Relaxed structures: KTaO3/LaScO3 on PbSnO3(001)

Each layer is strained to the substrate's lattice, and an alloy is one ordered cell. In a superlattice, the layers' middles were held while the interfaces relaxed.

A superlattice of the two layers (K11La13O72Sc13Ta11), relaxed in r2SCAN:
120
Lattice="5.759 0 0 0 5.759 0 0 0 48.0132" pbc="T T T"
Ta 5.707 0.029 0.009
O 4.334 1.37 0.012
Sc 2.889 2.927 0.001
O 4.415 4.318 -0.002
O 0.126 0.002 1.941
K 2.926 0.006 2.004
K 0.032 2.887 1.999
O 2.75 2.89 2.045
O 4.316 1.455 3.928
Ta 3.014 2.884 3.937
O 4.314 4.314 3.93
Ta 0.142 0.004 3.991
O 1.421 1.415 4.004
O 1.418 4.349 4.007
O 5.73 0.003 5.947
K 2.921 0.002 5.956
K 0.034 2.881 5.957
O 2.876 2.881 5.957
Ta 0 0 7.924
O 1.439 1.44 7.923
O 4.319 1.439 7.924
Ta 2.88 2.88 7.924
O 1.44 4.32 7.923
O 4.32 4.319 7.924
O 0.001 -0.001 9.905
K 0 2.878 9.905
O 2.879 2.879 9.905
K 2.88 5.758 9.905
Ta 0 0 11.886
O 1.439 1.44 11.886
O 4.319 1.439 11.885
Ta 2.88 2.88 11.886
O 1.44 4.32 11.886
O 4.32 4.319 11.885
K 2.879 0.001 13.867
O 5.758 0.001 13.867
K 0 2.881 13.867
O 2.88 2.88 13.867
Ta 0.001 0.135 15.846
O 1.416 1.422 15.829
Ta 2.869 3.014 15.843
O 1.452 4.297 15.829
O 4.336 1.417 15.866
O 4.293 4.298 15.868
K 2.866 0.081 17.794
O 2.803 2.843 17.824
K 0.005 2.955 17.808
O 0.059 5.723 17.823
O 4.321 1.424 19.701
O 4.292 4.336 19.716
Ta 5.731 0.137 19.816
Ta 2.906 3.038 19.807
O 1.498 4.355 19.949
O 1.453 1.385 19.953
O 3.107 2.753 21.693
O 5.438 5.721 21.714
K 0.03 2.98 21.863
La 2.884 0.254 21.967
O 1.841 4.646 23.492
O 1.384 1.555 23.554
Sc 2.882 2.892 23.847
Sc 0.092 5.719 23.84
O 4.145 1.192 24.088
O 4.574 4.104 24.268
O 0.562 0.149 25.847
La 5.732 2.65 25.81
O 2.335 3.072 25.837
La 2.957 5.553 25.791
O 4.092 1.195 27.395
O 4.597 4.052 27.433
Sc 0.011 0 27.846
Sc 2.902 2.891 27.847
O 1.209 1.697 28.263
O 1.704 4.577 28.277
La 0.063 3.114 29.848
La 2.828 0.236 29.858
O 3.46 2.695 29.864
O 5.19 5.582 29.863
O 1.188 1.699 31.454
O 1.692 4.579 31.454
Sc 0 0 31.876
Sc 2.88 2.88 31.876
O 4.067 1.18 32.298
O 4.571 4.06 32.298
O 0.571 0.181 33.893
La 5.706 2.646 33.893
O 2.308 3.061 33.893
La 2.933 5.525 33.893
O 4.067 1.18 35.488
O 4.571 4.06 35.488
Sc 0 0 35.91
Sc 2.88 2.88 35.91
O 1.188 1.699 36.333
O 1.692 4.579 36.333
La 2.826 0.234 37.928
O 3.451 2.698 37.928
La 0.053 3.113 37.928
O 5.188 5.578 37.928
O 1.189 1.698 39.525
O 1.688 4.579 39.522
Sc 5.755 0.001 39.937
Sc 2.88 2.88 39.939
O 4.071 1.187 40.374
O 4.565 4.066 40.378
O 0.562 0.18 41.952
La 5.705 2.638 41.965
O 2.311 3.064 41.951
La 2.927 5.519 41.961
O 4.029 1.136 43.6
O 4.613 4.015 43.624
Sc 2.848 2.87 43.967
Sc 0.025 5.745 43.954
O 1.128 1.744 44.35
O 1.75 4.634 44.348
La 2.866 0.178 45.994
O 3.335 2.729 45.958
La 5.722 3.021 46.004
O 5.319 5.672 45.977
O 1.338 1.446 47.589
O 1.437 4.436 47.583
